Relaxed structures: P63mc CdBr2(0001) [4H polytype] on Fm-3m CaF2(111)

7 cells of CdBr2(0001) on 7 of CaF2(111), with [4-510] along [2-31]; the film is strained by −3.8% and −3.8% in the plane and +3.8% along its normal. The learned potential PET-MAD placed the film on the substrate, for up to three pairs of terminations. DFT then relaxed up to 6 Å on each side of the interface, with the rest of the substrate held and the rest of the film rigid, and the same atoms of each slab alone.

The interface (56 Br, 42 Ca, 28 Cd and 84 F atoms), relaxed in r2SCAN+rVV10:
210
Lattice="-1.9187 9.9698 0 -7.6747 -6.6465 0 0 0 56" pbc="T T F"
F -5.752 -3.321 6.524
F -7.67 0.002 6.524
F -3.833 0.002 6.524
F -9.589 3.325 6.524
F -5.752 3.325 6.524
F -1.914 3.325 6.524
F -3.833 6.649 6.524
Ca -7.673 -2.217 7.333
Ca -3.835 -2.217 7.333
Ca -5.754 1.106 7.333
Ca -1.917 1.106 7.333
Ca -7.673 4.429 7.333
Ca -3.835 4.429 7.333
Ca -1.917 7.753 7.333
F -7.67 -4.431 8.123
F -5.752 -1.108 8.123
F -1.914 -1.108 8.123
F -7.67 2.216 8.123
F -3.833 2.216 8.123
F -5.752 5.539 8.123
F -1.914 5.539 8.123
F -7.674 -2.216 9.666
F -3.837 -2.216 9.666
F -5.756 1.107 9.666
F -1.918 1.107 9.666
F -7.674 4.431 9.666
F -3.837 4.43 9.666
F -1.918 7.754 9.666
Ca -7.678 -4.432 10.45
Ca -5.76 -1.108 10.45
Ca -1.922 -1.108 10.45
Ca -7.678 2.215 10.45
Ca -3.841 2.215 10.45
Ca -5.76 5.538 10.45
Ca -1.922 5.538 10.45
F -5.756 -3.325 11.238
F -7.675 -0.002 11.238
F -3.837 -0.002 11.238
F -5.756 3.322 11.238
F -1.919 3.322 11.238
F -3.837 6.645 11.238
F -1.919 9.968 11.238
F -7.675 -4.431 12.809
F -5.756 -1.108 12.809
F -1.919 -1.108 12.809
F -7.675 2.216 12.809
F -3.837 2.216 12.809
F -5.756 5.539 12.809
F -1.919 5.539 12.809
Ca -5.756 -3.323 13.593
Ca -7.675 0 13.593
Ca -3.837 0 13.593
Ca 0 0 13.593
Ca -5.756 3.323 13.593
Ca -1.919 3.323 13.593
Ca -3.837 6.646 13.593
F -7.675 -2.216 14.376
F -3.837 -2.216 14.376
F -5.756 1.108 14.376
F -1.919 1.108 14.376
F -7.675 4.431 14.376
F -3.837 4.431 14.376
F -1.919 7.754 14.376
F -5.756 -3.323 15.943
F -7.675 0 15.943
F -3.837 0 15.943
F 0 0 15.943
F -5.756 3.323 15.943
F -1.919 3.323 15.943
F -3.837 6.646 15.943
Ca -7.675 -2.216 16.726
Ca -3.837 -2.216 16.726
Ca -5.756 1.108 16.726
Ca -1.919 1.108 16.726
Ca -7.675 4.431 16.726
Ca -3.837 4.431 16.726
Ca -1.919 7.754 16.726
F -7.675 -4.431 17.509
F -5.756 -1.108 17.509
F -1.919 -1.108 17.509
F -7.675 2.216 17.509
F -3.837 2.216 17.509
F -5.756 5.539 17.509
F -1.919 5.539 17.509
F -7.675 -2.216 19.074
F -3.837 -2.216 19.073
F -5.757 1.108 19.074
F -1.919 1.109 19.074
F -7.675 4.43 19.074
F -3.837 4.431 19.074
F -1.918 7.754 19.074
Ca -7.676 -4.428 19.861
Ca -5.756 -1.109 19.858
Ca -1.919 -1.108 19.857
Ca -7.676 2.215 19.857
Ca -3.834 2.215 19.86
Ca -5.755 5.54 19.857
Ca -1.92 5.537 19.861
F -5.755 -3.326 20.645
F -7.676 -0.004 20.644
F -3.84 -0.001 20.643
F -0.003 0.003 20.643
F -5.753 3.323 20.642
F -3.835 6.648 20.643
F -1.918 3.324 20.65
F -7.675 -4.424 22.194
F -5.755 -1.119 22.186
F -1.927 -1.105 22.184
F -7.678 2.216 22.183
F -3.83 2.209 22.191
F -5.746 5.545 22.184
F -1.924 5.537 22.194
Ca -5.753 -3.317 22.981
Ca -7.682 -0.004 22.972
Ca -3.834 -0.007 22.977
Ca -0.002 0.006 22.97
Ca -5.75 3.32 22.964
Ca -1.917 3.321 22.997
Ca -3.842 6.646 22.98
F -5.767 1.089 23.726
F -7.652 4.437 23.727
F -1.934 7.773 23.742
F -7.679 -2.209 23.778
F -3.834 -2.217 23.784
F -1.913 1.104 23.776
F -3.836 4.419 23.768
Br -5.913 -2.034 26.647
Br -2.365 -0.62 26.645
Br -1.819 3.19 26.64
Br -8.913 0.334 26.691
Br -5.378 1.792 26.708
Br -8.41 4.115 26.708
Br -4.844 5.576 26.656
Cd -5.104 -4.085 28.31
Cd -8.108 -1.726 28.289
Cd -4.549 -0.297 28.304
Cd -1.007 1.125 28.299
Cd -4.004 3.522 28.306
Cd -3.462 7.305 28.299
Cd -7.569 2.078 28.369
Br -7.303 -3.773 29.935
Br -3.732 -2.347 29.947
Br -3.18 1.45 29.939
Br -2.631 5.248 29.935
Br -6.734 0.004 29.958
Br -6.194 3.841 29.965
Br -2.109 9.036 29.96
Br -5.92 -2.035 33.161
Br -2.357 -0.611 33.161
Br -8.936 0.338 33.161
Br -5.372 1.763 33.161
Br -1.809 3.187 33.161
Br -8.387 4.137 33.161
Br -4.824 5.561 33.161
Cd -7.292 -3.776 34.803
Cd -3.729 -2.352 34.803
Cd -6.744 0.022 34.803
Cd -3.181 1.446 34.803
Cd -6.196 3.82 34.803
Cd -2.632 5.245 34.803
Cd -2.084 9.043 34.803
Br -5.1 -4.092 36.448
Br -8.115 -1.718 36.448
Br -4.552 -0.294 36.448
Br -0.988 1.131 36.448
Br -7.567 2.08 36.448
Br -4.003 3.504 36.448
Br -3.455 7.302 36.448
Br -5.92 -2.033 39.702
Br -2.357 -0.609 39.702
Br -8.935 0.341 39.702
Br -5.372 1.765 39.702
Br -1.808 3.189 39.702
Br -8.387 4.139 39.702
Br -4.824 5.563 39.702
Cd -5.096 -4.092 41.348
Cd -8.111 -1.718 41.348
Cd -4.548 -0.294 41.348
Cd -0.985 1.131 41.348
Cd -7.563 2.08 41.348
Cd -4 3.504 41.348
Cd -3.452 7.302 41.348
Br -7.29 -3.776 42.996
Br -3.727 -2.351 42.996
Br -6.742 0.022 42.996
Br -3.179 1.447 42.996
Br -6.194 3.82 42.996
Br -2.63 5.245 42.996
Br -2.082 9.043 42.996
Br -5.915 -2.036 46.209
Br -2.352 -0.612 46.209
Br -8.93 0.338 46.209
Br -5.367 1.762 46.209
Br -1.804 3.186 46.209
Br -8.382 4.136 46.209
Br -4.819 5.56 46.209
Cd -7.287 -3.776 47.843
Cd -3.723 -2.352 47.843
Cd -6.738 0.022 47.843
Cd -3.175 1.446 47.843
Cd -6.19 3.82 47.843
Cd -2.627 5.244 47.843
Cd -2.079 9.042 47.843
Br -5.095 -4.093 49.483
Br -8.11 -1.719 49.483
Br -4.547 -0.295 49.483
Br -0.983 1.129 49.483
Br -7.562 2.079 49.483
Br -3.998 3.503 49.483
Br -3.45 7.301 49.483

The strained slab of P63mc CdBr2(0001) [4H polytype] alone (56 Br and 28 Cd atoms), relaxed in r2SCAN+rVV10:
84
Lattice="-1.9187 9.9698 0 -7.6747 -6.6465 0 0 0 35.84" pbc="T T F"
Br -5.918 -2.042 6.514
Br -2.355 -0.615 6.512
Br -8.931 0.333 6.515
Br -5.368 1.758 6.512
Br -1.808 3.183 6.512
Br -8.385 4.133 6.514
Br -4.825 5.556 6.514
Cd -5.094 -4.096 8.156
Cd -8.108 -1.724 8.156
Cd -4.545 -0.298 8.155
Cd -0.983 1.128 8.155
Cd -7.56 2.077 8.155
Cd -3.997 3.502 8.154
Cd -3.45 7.299 8.155
Br -7.282 -3.782 9.791
Br -3.722 -2.355 9.791
Br -6.737 0.02 9.791
Br -3.175 1.445 9.791
Br -6.186 3.817 9.792
Br -2.625 5.242 9.791
Br -2.078 9.039 9.792
Br -5.915 -2.035 13.007
Br -2.352 -0.611 13.007
Br -8.93 0.339 13.007
Br -5.367 1.763 13.007
Br -1.804 3.187 13.007
Br -8.382 4.137 13.007
Br -4.819 5.561 13.007
Cd -7.287 -3.776 14.649
Cd -3.723 -2.351 14.649
Cd -6.738 0.022 14.649
Cd -3.175 1.447 14.649
Cd -6.19 3.82 14.649
Cd -2.627 5.245 14.649
Cd -2.079 9.043 14.649
Br -5.094 -4.092 16.294
Br -8.109 -1.718 16.294
Br -4.546 -0.294 16.294
Br -0.983 1.131 16.294
Br -7.561 2.08 16.294
Br -3.998 3.505 16.294
Br -3.45 7.303 16.294
Br -5.915 -2.033 19.548
Br -2.351 -0.609 19.548
Br -8.93 0.341 19.548
Br -5.366 1.765 19.548
Br -1.803 3.19 19.548
Br -8.381 4.139 19.548
Br -4.818 5.563 19.548
Cd -5.091 -4.091 21.194
Cd -8.106 -1.718 21.194
Cd -4.543 -0.293 21.194
Cd -0.98 1.131 21.194
Cd -7.558 2.08 21.194
Cd -3.995 3.505 21.194
Cd -3.446 7.303 21.194
Br -7.285 -3.775 22.842
Br -3.722 -2.351 22.842
Br -6.737 0.022 22.842
Br -3.173 1.447 22.842
Br -6.188 3.82 22.842
Br -2.625 5.245 22.842
Br -2.077 9.043 22.842
Br -5.91 -2.036 26.055
Br -2.346 -0.611 26.055
Br -8.925 0.338 26.055
Br -5.362 1.762 26.055
Br -1.798 3.187 26.055
Br -8.377 4.136 26.055
Br -4.813 5.56 26.055
Cd -7.281 -3.776 27.689
Cd -3.718 -2.352 27.689
Cd -6.733 0.022 27.689
Cd -3.17 1.446 27.689
Cd -6.185 3.82 27.689
Cd -2.622 5.244 27.689
Cd -2.073 9.042 27.689
Br -5.089 -4.093 29.328
Br -8.104 -1.719 29.328
Br -4.541 -0.295 29.328
Br -0.978 1.13 29.328
Br -7.556 2.079 29.328
Br -3.993 3.503 29.328
Br -3.445 7.301 29.328
